Relaxed structures: amorphous Ge21Ga18Te61

A learned potential made each cell by melting and quenching, and DFT then relaxed it at 0 K.

A cell of the glass, with its volume free (18 Ga, 21 Ge and 61 Te atoms), relaxed in r2SCAN+rVV10:
100
Lattice="14.8367 0 0 0 14.8367 0 0 0 14.8367" pbc="T T T"
Te 8.372 7.999 0.078
Ga 13.805 6.789 0.226
Te 6.037 4.005 0.714
Te 13.045 12.091 0.754
Te 8.566 12.688 0.827
Te 1.287 10.143 1.083
Te 14.656 14.375 1.123
Te 3.584 6.525 1.244
Ge 1.927 12.743 1.453
Te 5.565 10.332 1.729
Te 5.622 0.126 1.811
Te 11.298 1.268 1.867
Te 9.179 3.031 1.959
Te 2.022 2.581 2.256
Ga 3.397 8.918 2.284
Ge 4.606 2.44 2.422
Ga 1.95 5.183 2.713
Te 14.524 6.552 2.747
Te 10.711 6.22 3.522
Ga 6.98 9.267 3.637
Te 9.645 10.114 3.602
Te 6.556 6.601 3.676
Te 2.941 13.017 3.799
Ga 8.094 2.101 4.159
Te 13.398 3.147 4.179
Te 13.095 13.471 4.609
Te 9.191 14.626 4.652
Te 5.659 2.802 4.791
Te 2.933 8.953 4.945
Ge 11.135 8.384 5.048
Ga 8.587 6.165 5.247
Te 2.716 4.935 5.314
Ga 0.84 13.281 5.345
Ge 11.547 4.484 5.36
Ga 4.497 6.832 5.406
Ge 0.922 7.07 5.511
Ga 13.582 1.087 5.756
Te 6.22 10.574 5.774
Te 13.456 9.516 5.865
Ga 8.73 10.423 6.109
Te 9.111 3.722 6.199
Te 1.259 0.787 6.468
Te 9.406 7.942 7.091
Te 0.964 11.224 7.073
Ga 12.176 13.337 7.09
Ge 8.28 14.293 7.062
Te 5.762 13.663 7.269
Ge 0.054 4.456 7.473
Te 12.299 5.493 7.747
Te 11.976 1.016 7.812
Te 5.632 7.127 7.753
Te 9.828 12.176 7.816
Ga 13.499 7.911 7.989
Te 4.309 2.71 8.103
Te 1.045 6.894 8.413
Ge 3.513 8.767 8.778
Te 13.927 12.295 8.814
Te 8.282 1.338 8.987
Ge 14.756 0.45 9.117
Ga 5.366 4.832 9.199
Ge 6.624 11.566 9.188
Te 3.998 11.303 9.304
Ge 5.595 0.627 9.398
Te 0.065 3.241 9.873
Te 7.861 4.455 9.949
Te 12.405 9.1 10.164
Te 2.469 14.588 10.244
Ge 2.634 2.515 10.544
Te 7.27 8.847 10.707
Ge 4.692 8.13 10.913
Te 11.194 3.129 11.032
Te 10.839 6.909 11.01
Ge 9.067 14.499 11.098
Te 3.826 5.535 11.257
Te 6.589 13.272 11.492
Te 0.92 10.877 11.623
Te 13.409 14.263 11.572
Ge 12.947 4.942 12.162
Ga 14.158 8.968 12.307
Te 10.332 11.516 12.278
Te 5.053 1.724 12.354
Te 7.753 5.466 12.504
Ge 12.483 1.574 12.608
Ge 1.254 14.27 12.739
Ga 5.478 4.226 12.905
Te 0.617 6.816 13.001
Te 8.711 1.529 13.185
Ge 7.034 9.501 13.237
Te 1.849 2.124 13.326
Ge 7.928 11.799 13.287
Te 4.461 8.843 13.454
Ga 10.575 7.462 13.59
Ga 2.557 10.78 13.603
Te 14.144 2.969 14.116
Ge 10.917 0.61 14.225
Te 3.682 13.032 14.32
Te 12.488 9.102 14.427
Ge 10.882 12.994 14.392
Ga 6.473 1.473 14.618
Te 11.624 5.248 14.626

A cell of the glass, with its volume free (18 Ga, 21 Ge and 61 Te atoms), relaxed in r2SCAN+rVV10:
100
Lattice="14.9909 0 0 0 14.9909 0 0 0 14.9909" pbc="T T T"
Ge 8.809 10.948 0.142
Te 14.688 13.334 0.124
Ge 9.515 14.673 0.297
Ge 12.564 11.817 0.465
Te 1.955 0.908 0.638
Te 0.46 6.559 0.564
Ge 2.277 3.635 0.721
Te 6.762 14.167 0.736
Ge 9.998 3.705 0.805
Ga 6.455 5.266 1.231
Ge 1.26 9.072 1.299
Te 8.915 8.568 1.466
Te 4.989 3.14 1.568
Te 12.239 2.691 1.665
Te 10.331 12.419 1.855
Te 4.738 7.159 2.022
Te 13.54 9.764 1.978
Ge 6.348 9.378 2.278
Te 8.65 5 2.609
Te 3.878 11.768 2.888
Te 8.726 1.045 3.348
Te 1.518 3.797 3.376
Ga 11.335 1.108 3.583
Te 1.453 12.828 3.708
Te 12.78 13.788 3.729
Te 14.98 1.511 3.9
Te 4.216 0.722 4.108
Ge 14.969 10.694 4.108
Te 1.478 8.516 4.302
Te 7.525 12.826 4.292
Ga 3.758 9.918 4.708
Te 6.002 8.538 5.068
Te 9.983 10.072 5.122
Te 6.19 4.308 5.391
Ga 8.037 2.288 5.515
Te 12.709 2.354 5.504
Ge 5.604 14.07 5.543
Ge 7.478 10.674 5.716
Ge 11.681 12.368 5.698
Ga 4.782 2.241 6.169
Te 11.89 6.669 6.229
Te 13.648 10.746 6.364
Te 9.833 3.375 6.977
Te 3.019 10.848 7.098
Ga 3.837 13.362 7.064
Ga 10.241 8.371 7.248
Te 1.717 0 7.253
Te 6.735 0.726 7.267
Ge 13.062 0.183 7.359
Te 10.593 13.991 7.472
Ga 7.763 4.923 7.565
Te 2.798 2.656 7.854
Te 14.49 4.315 8.077
Te 3.47 5.875 8.057
Te 7.942 7.46 8.089
Te 7.511 11.371 8.215
Ge 12.489 5.936 8.599
Ga 5.018 11.05 8.837
Te 0.67 8.494 8.933
Te 11.485 9.906 9.04
Ge 1.141 5.977 9.213
Te 12.489 1.916 9.388
Ge 13.196 8.066 9.634
Te 4.633 13.62 9.661
Ga 2 14.052 9.73
Te 9.866 1.084 9.797
Te 6.89 3.664 9.756
Ga 4.438 4.234 9.832
Te 0.946 11.758 10.084
Te 10.593 5.206 10.218
Te 4.618 9.307 10.769
Te 13.015 12.981 10.788
Te 1.048 0.821 11.488
Ge 10.984 14.459 11.517
Ge 1.14 5.439 11.638
Te 7.534 12.499 11.668
Ga 2.731 10.913 11.763
Te 8.888 8.622 11.86
Te 3.373 4.308 12.218
Ga 12.183 5.353 12.243
Te 13.067 7.871 12.274
Ga 6.755 9.987 12.325
Te 5.211 1.204 12.48
Te 14.282 3.853 12.562
Ga 14.024 14.342 12.767
Ge 0.612 7.385 13.103
Ge 9.674 13.179 13.151
Ge 2.84 0.274 13.312
Ga 5.905 13.731 13.297
Te 12.054 0.965 13.364
Te 0.963 9.924 13.45
Te 10.998 10.834 13.44
Te 6.625 5.841 13.66
Te 3.491 12.685 13.678
Te 8.631 2.518 13.86
Ga 8.739 7.312 14.114
Ge 4.355 7.423 14.246
Te 5.39 9.925 14.514
Te 10.993 5.854 14.572
Ga 6.374 1.695 14.903

A cell of the glass, with its volume free (18 Ga, 21 Ge and 61 Te atoms), relaxed in r2SCAN+rVV10:
100
Lattice="14.8135 0 0 0 14.8135 0 0 0 14.8135" pbc="T T T"
Te 11.125 3.617 0.024
Ga 13.641 4.818 0.22
Te 6.899 5.251 0.312
Ge 1.88 11.639 0.376
Te 12.045 14.073 0.475
Te 4.579 1.623 0.578
Te 10.186 6.91 0.836
Ge 13.624 9.565 0.821
Te 1.101 14.083 0.764
Te 2.456 5.208 1.085
Ge 9.163 9.385 1.216
Te 8.615 0.763 1.718
Te 1.758 9.37 1.858
Ge 12.282 7.752 2.113
Te 4.746 8.62 2.179
Ge 6.388 1.947 2.448
Ge 10.293 2.705 2.396
Ge 2.952 0.092 2.61
Te 13.776 5.652 2.68
Ge 6.87 4.329 2.751
Te 7.405 7.949 2.981
Te 13.403 11.553 2.982
Te 6.846 12.318 3.128
Te 1.452 2.477 3.186
Ge 10.619 11.276 3.163
Te 12.25 1.066 3.487
Te 9.193 4.477 4.035
Te 2.455 12.389 4.124
Te 4.937 5.255 4.277
Te 11.042 8.737 4.366
Te 5.177 1.157 4.673
Ga 4.903 11.61 4.723
Ge 3.473 3.182 4.827
Ga 14.241 2.207 4.901
Ge 13.392 9.846 5.017
Te 4.081 9.111 5.307
Ga 7.886 13.263 5.333
Te 0.308 7.922 5.407
Ga 6.661 8.316 5.5
Ga 10.946 0.156 5.628
Te 8.499 1.066 5.623
Te 10.378 12.375 5.758
Te 13.045 4.317 5.873
Te 7.969 6.246 6.468
Te 0.012 0.441 6.725
Ge 1.649 12.574 6.751
Te 6.056 12.358 7.135
Te 2.501 3.485 7.209
Te 3.647 14.507 7.225
Ge 0.471 5.328 7.272
Te 7.652 9.902 7.332
Te 13.505 11.051 7.316
Ga 0.549 9.211 7.682
Te 3.052 10.298 7.759
Te 12.325 0.473 7.898
Te 11.366 7.214 7.909
Ga 12.214 3.163 8.093
Ga 8.401 1.755 8.213
Ga 6.376 5.45 8.391
Te 5.944 2.809 8.498
Te 4.237 6.919 8.474
Te 9.829 3.804 8.773
Ga 6.079 8.623 9.262
Te 8.724 14.263 9.342
Te 14.137 4.249 9.649
Ge 2.923 14.532 9.707
Ge 13.064 6.658 9.796
Ga 9.851 7.535 10.038
Te 0.471 8.064 10.027
Te 1.512 12.373 10.029
Te 9.881 10.199 10.22
Te 1.232 1.515 10.412
Te 7.434 6.678 10.555
Te 5.681 10.833 10.657
Te 12.506 12.585 10.988
Ga 5.733 2.368 11.125
Te 11.715 1.314 11.531
Ge 12.328 9.769 11.465
Te 4.822 14.719 11.477
Ge 9.219 0.505 11.637
Te 11.485 6.547 11.864
Ge 3.036 10.534 11.944
Ga 7.991 10.896 11.94
Te 3.874 4.026 12.076
Ge 0.05 13.417 12.146
Te 7.892 2.524 12.549
Ge 2.611 1.608 12.764
Te 3.696 7.866 12.944
Te 0.369 10.883 13.217
Te 8.655 13.162 13.232
Ga 11.289 12.641 13.322
Te 14.243 7.098 13.644
Te 7.623 8.98 13.775
Ga 12.501 1.469 13.996
Te 11.374 10.122 14.04
Te 4.293 11.863 14.116
Te 0.053 2.593 14.255
Ga 5.167 9.394 14.541
Ga 4.553 4.222 14.642
Ge 1.813 7.414 14.731

A cell of the glass, with its volume free (18 Ga, 21 Ge and 61 Te atoms), relaxed in r2SCAN+rVV10:
100
Lattice="14.8322 0 0 0 14.8322 0 0 0 14.8322" pbc="T T T"
Ga 14.201 6.007 0.082
Te 1.76 9.476 0.199
Te 11.575 5.668 0.372
Te 4.864 2.509 0.495
Te 0.99 4.076 0.913
Te 7.609 5.665 0.938
Te 6.05 10.077 1.207
Ga 10.874 3.216 1.328
Ga 12.67 9.69 1.274
Te 12.762 1.433 1.743
Te 3.813 6.524 1.851
Te 14.75 8.012 1.866
Te 10.268 9.105 2.038
Ga 6.232 7.676 2.14
Ga 5.532 4.477 2.185
Te 13.552 11.984 2.317
Te 9.549 12.971 2.445
Te 3.164 12.818 2.5
Ge 11.141 6.758 2.81
Te 6.369 0.449 2.908
Te 2.363 1.626 3.194
Ge 8.99 5.665 3.175
Ge 4.682 10.871 3.253
Te 9.62 3.181 3.619
Ge 14.783 0.217 3.811
Ge 11.456 11.944 3.969
Te 13.361 5.897 4.128
Ge 0.827 11.105 4.093
Ge 7.896 13.743 4.249
Te 7.555 7.487 4.432
Ge 4.114 14.67 4.358
Te 3.211 9.088 4.626
Te 5.259 4.026 4.741
Te 1.477 5.59 4.741
Te 6.606 11.435 5.024
Ge 11.38 9.734 5.244
Ga 1.71 3.096 5.306
Te 12.054 14.1 5.314
Te 14.09 2.114 5.663
Te 1.301 13.376 5.736
Ge 7.559 3.186 6.098
Te 13.933 10.206 6.254
Ge 5.652 6.4 6.481
Te 8.828 14.686 6.488
Ga 12.335 5.328 6.619
Te 4.744 12.548 6.798
Ge 13.758 12.789 6.833
Te 10.308 7.023 6.862
Ge 1.228 7.153 7.016
Ge 4.05 10.019 7.007
Te 9.935 11.075 7.072
Te 6.439 1.019 7.209
Ge 0.766 0.732 7.444
Te 11.095 3.165 7.47
Te 2.626 2.664 7.754
Te 3.259 5.671 8.009
Te 6.3 8.97 8.06
Te 7.073 4.803 8.291
Te 14.244 5.561 8.448
Ga 9.738 5.092 8.602
Ga 10.336 9.049 8.617
Te 2.265 9.757 8.93
Te 13.991 14.234 9.088
Te 7.149 12.522 9.636
Te 3.384 14.131 9.559
Te 12.688 9.348 9.765
Ga 4.473 8.762 9.989
Te 8.384 8.324 10.277
Ga 12.863 6.806 10.441
Te 11.276 12.126 10.414
Te 10.235 0.028 10.608
Te 4.445 6.246 10.762
Te 10.68 5.543 11.055
Ge 0.374 1.189 11.24
Te 6.599 1.969 11.157
Ga 7.632 10.63 11.311
Ga 4.175 0.961 11.396
Ga 7.707 14.327 11.362
Ga 3.63 12.357 11.498
Te 2.47 3.007 11.583
Te 1.004 11.882 11.7
Te 5.005 10.191 12.169
Te 0.018 6.316 12.372
Te 13.225 2.672 12.542
Ge 2.209 8.08 12.641
Ga 11.179 0.905 12.891
Te 6.117 6.834 13.047
Ge 11.08 11.708 12.979
Te 0.904 14.439 13.393
Te 12.845 9.754 13.46
Te 4.102 14.162 13.571
Te 8.79 10.695 13.656
Ga 6.991 1.758 13.817
Te 9.471 2.754 13.864
Ga 3.087 4.073 13.964
Ge 3.716 6.453 13.96
Te 7.072 13.942 13.958
Ge 0.054 11.456 14.214
Te 11.79 13.753 14.445
Ge 14.603 1.877 14.72

A cell of the glass, with its volume free (18 Ga, 21 Ge and 61 Te atoms), relaxed in r2SCAN+rVV10:
100
Lattice="14.9441 0 0 0 14.9441 0 0 0 14.9441" pbc="T T T"
Te 9.409 1.857 0.129
Ge 7.214 11.426 0.078
Ga 1.011 1.189 0.634
Te 13.047 4.366 0.585
Te 2.267 6.562 0.591
Te 7.949 9.014 0.73
Ge 11.317 10.174 0.733
Te 13.88 11.219 0.777
Te 13.423 0.641 0.897
Ge 3.434 4.286 0.919
Te 2.596 14.108 0.88
Ge 11.82 6.748 1.034
Te 5.951 4.728 1.785
Te 9.491 5.743 1.767
Ge 10.821 3.385 1.86
Te 6.047 12.944 1.883
Te 2.243 10.443 1.978
Te 5.746 8.405 2.543
Te 1.882 2.891 2.57
Ga 14.533 4.222 2.775
Te 12.121 8.567 2.832
Ga 4.584 10.849 2.883
Te 13.571 12.284 3.393
Ge 7.636 3.316 3.596
Te 2.739 14.22 3.644
Te 9.571 11.361 3.656
Ga 1.26 12.078 3.779
Te 10.084 0.277 3.988
Ge 7.383 12.636 4.193
Te 14.698 6.365 4.254
Ge 9.23 7.27 4.274
Te 5.826 1.614 4.409
Ge 10.621 2.821 4.43
Te 13.564 2.416 4.536
Te 3.324 7.932 4.557
Ga 7.72 0.007 5.08
Te 7.354 5.378 5.435
Te 5.321 11.382 5.377
Ge 5.804 8.572 5.453
Te 11.213 6.091 5.871
Ge 14.648 4.404 5.998
Te 12.69 9.821 6.132
Te 1.647 11.118 6.239
Ga 10.311 11.111 6.168
Te 2.315 4.041 6.41
Te 13.116 13.823 6.369
Ga 2.986 6.625 6.775
Te 2.871 0.485 6.974
Ge 9.291 4.822 7.183
Te 8.797 9.212 7.263
Ga 14.274 11.677 7.286
Te 10.251 2.455 7.532
Ge 11.172 8.214 7.587
Te 10.817 13.161 7.741
Te 7.185 14.238 7.72
Te 1.039 7.846 8.226
Te 13.47 4.513 8.272
Ge 4.995 0.669 8.487
Te 4.95 6.877 8.454
Ge 2.399 12.777 8.589
Ga 8.206 1.509 8.867
Te 6.107 3.006 8.871
Te 4.416 10.852 9.028
Te 2.643 3.929 9.301
Te 8.408 5.985 9.285
Ga 1.905 1.272 9.375
Ga 0.505 5.594 9.579
Ga 3.263 8.517 9.58
Te 14.342 1.035 9.777
Te 0.083 11.438 9.766
Te 12.212 7.829 9.95
Te 8.28 11.881 10.341
Te 3.763 14.806 10.701
Ga 6.084 10.633 11.031
Ga 14.601 13.746 11
Te 9.363 0.706 11.116
Ge 10.278 6.373 11.135
Te 6.572 8.116 11.549
Te 12.056 10.791 11.462
Te 11.585 4.115 11.599
Te 4.096 4.876 11.938
Te 14.709 5.908 12.005
Te 2.59 8.862 12.137
Ge 7.497 13.909 12.123
Ge 9.541 10.5 12.303
Te 12.242 13.502 12.298
Ga 9.492 2.997 12.587
Te 7.67 4.821 12.901
Ga 2.126 6.357 12.914
Ge 9 7.873 12.994
Te 1.266 13.258 12.978
Te 1.208 2.392 13.286
Te 5.102 11.441 13.417
Ge 3.613 3.043 13.721
Ge 4.888 8.636 13.68
Te 12.068 8.201 13.876
Te 9.283 12.672 14.004
Te 5.498 1.304 14.05
Ga 13.982 13.495 14.35
Ga 7.064 3.209 14.836

A cell of the glass, with its volume free (18 Ga, 21 Ge and 61 Te atoms), relaxed in r2SCAN+rVV10:
100
Lattice="14.8753 0 0 0 14.8753 0 0 0 14.8753" pbc="T T T"
Te 8.768 6.812 0.075
Te 14.141 13.363 0.189
Te 7.537 0.481 0.717
Te 1.934 4.565 0.693
Ge 3.78 2.725 0.816
Ga 10.819 5.409 0.806
Te 13.037 10.929 0.938
Te 2.447 10.593 1.016
Ge 7.317 12.541 1.014
Ge 11.42 1.187 1.127
Te 2.681 0.383 1.402
Ga 0.247 9.283 1.484
Te 13.745 2.089 1.829
Te 6.815 9.617 1.829
Te 9.818 3.156 1.926
Ge 6.58 6.752 2.096
Ge 9.432 8.613 2.079
Te 5.79 3.537 2.248
Te 10.787 14.015 2.64
Te 12.399 6.195 2.879
Ga 12.144 3.6 3.196
Te 1.609 4.137 3.49
Ge 2.215 10.77 3.58
Te 6.267 13.163 3.582
Ga 4.142 4.779 3.939
Te 4.372 7.341 3.919
Te 8.405 7.041 4.083
Te 0.684 8.632 4.085
Ge 2.855 1.689 4.228
Ge 6.146 10.617 4.217
Te 0.345 12.631 4.3
Te 11.534 10.097 4.402
Ga 10.306 0.374 4.91
Te 8.159 3.885 5.104
Ge 11.211 7.039 5.326
Ga 13.972 10.375 5.273
Ga 3.946 10.77 5.345
Te 12.087 2.429 5.53
Te 7.947 1.163 5.655
Te 4.667 3.035 5.886
Te 4.481 13.339 5.984
Te 0.983 1.375 6.212
Te 7.897 9.91 6.172
Ga 1.81 13.73 6.239
Te 13.651 6.272 6.337
Te 10.43 4.435 6.596
Ge 4.095 7.027 6.65
Te 11.074 13.527 6.885
Ge 10.971 10.681 7.01
Te 2.917 9.365 7.233
Ga 2.756 2.824 7.691
Te 13.625 10.392 7.889
Ge 7.58 12.033 7.932
Te 1.931 5.248 8.036
Te 6.594 7.568 7.964
Ga 12.956 7.824 8.273
Te 10.318 7.979 8.547
Te 1.445 12.683 8.542
Ge 9.057 14.019 8.621
Te 3.995 1.252 9.364
Te 13.434 2.923 9.373
Te 5.453 11.773 9.489
Te 5.894 5.213 9.641
Te 10.088 1.567 9.702
Te 9.505 11.548 9.829
Ge 1.789 0.001 9.924
Ga 5.7 9.209 9.873
Ga 0.269 4.738 9.971
Te 10.192 5.499 10.071
Ge 7.592 2.3 10.454
Te 14.147 7.114 10.534
Ga 14.485 0.96 10.657
Te 13.091 13.657 10.685
Te 3.397 8.463 10.939
Ge 3.922 5.906 11.353
Te 7.287 14.668 11.483
Ge 7.671 5.851 11.848
Ga 11.853 6.636 11.804
Ge 7.451 11.718 11.87
Ge 10.653 3.123 12.05
Te 1.886 4.352 12.044
Te 7.289 8.995 11.993
Te 2.411 13.448 12.098
Te 0.425 10.295 12.2
Te 11.081 8.96 12.573
Ga 14.626 12.722 12.551
Te 8.132 3.367 12.996
Te 0.037 1.896 13.116
Te 4.391 2.151 13.174
Te 11.363 0.711 13.357
Ge 4.911 8.765 13.372
Te 12.383 4.729 13.624
Te 5.261 5.978 13.628
Ga 13.399 9.326 13.618
Ga 9.006 14.455 13.563
Ge 2.203 0.624 13.686
Ga 5.793 14.819 13.703
Te 9.345 11.911 14.109
Te 5.252 12.306 14.143
Te 14.514 7.263 14.834
